Crystal record: Sc2FeAl4Ge2 (I4/mmm)

The starting structure is a guess, made by putting other elements into another crystal's structure, and relaxing or resizing it with learned potentials.

Method
We optimised the atoms and lattice with plane-wave r2SCAN in our DFT code, keeping the symmetry. For comparison we relaxed it with the hybrid HSE06 (our DFT code), PBEsol (our DFT code) and the machine-learned potential MACE-MPA-0.

Computing times, on virtual CPUs of a shared AMD EPYC server
Method | k-points | One run
r2SCAN (our DFT code) | 8×8×8 | 58 s on 1 CPU
r2SCAN (VASP) | 8×8×8 | not given
PBEsol (our DFT code) | 8×8×8 | 32 s on 1 CPU
LAK (VASP) | 8×8×8 | not given
HSE06 (our DFT code) | 8×8×8 | 48 s on 8 CPUs
HISS (our DFT code) | 8×8×8 | 2.3 min on 8 CPUs
MACE-MPA-0 | n/a | under 1 s on 1 CPU
PBEsol+DMFT (w2dynamics) | 10×10×10 | not given
One run is the wall time to compute the 9-atom cell from scratch, at fixed geometry with those k-points, plus any analysis of its bands, orbitals and charges, which differs between methods. DMFT's k-points and times are for primitive cells, which can have fewer atoms, and one run covers its bands and all the iterations of its loop.

The properties listed below are for a state with no moment on Fe. HSE06 tends to make a metal's bands too wide and its moments too large, so a GGA is often nearer to measurement. The density of states is a broadened average over interpolated bands, and can be 20% or more from the value at the Fermi level itself.

Properties
Property | r2SCAN | HSE06 | PBEsol | MACE-MPA-0
Formation energy (eV/atom) | −0.533 | −0.450 | −0.578 | −0.543
Volume per atom (Å³) | 16.95 | 16.87 | 16.69 | 17.16
Bulk modulus (GPa) | 102 | n/a | 102 | 97
Density of states at E_F (states/eV per atom) | 0.41 | 0.34 | 0.43 | n/a
Shear modulus (GPa) | 61 | n/a | 58 | 56
Debye temperature from elasticity (K) | 484 | n/a | 470 | 463
Highest phonon at Γ (cm⁻¹) | n/a | n/a | 399 | 364

It has no band gap in r2SCAN. It has none in HSE06 or HISS either. GAM in the program VASP disagrees on the formation energy, giving −0.189 eV/atom. Dynamical mean-field theory (PBEsol+DMFT in w2dynamics; U = 6.6 eV and J = 0.82 eV on Fe d) describes the paramagnet at 600 K. Such results depend on U and J. The paramagnet is a Fermi liquid. It has a mass enhancement of 1.1 and no large unscreened d moment.

Stability
At 0 K, PBEsol finds no imaginary vibration at the zone centre.

Structure
Tetragonal, I4/mmm (No. 139), with a = 4.022 Å, c = 18.860 Å
Al 8g (0, 1/2, 0.0678)
Sc 4e (0, 0, 0.1825)
Fe 2a (0, 0, 0)
Ge 4e (0, 0, 0.3299)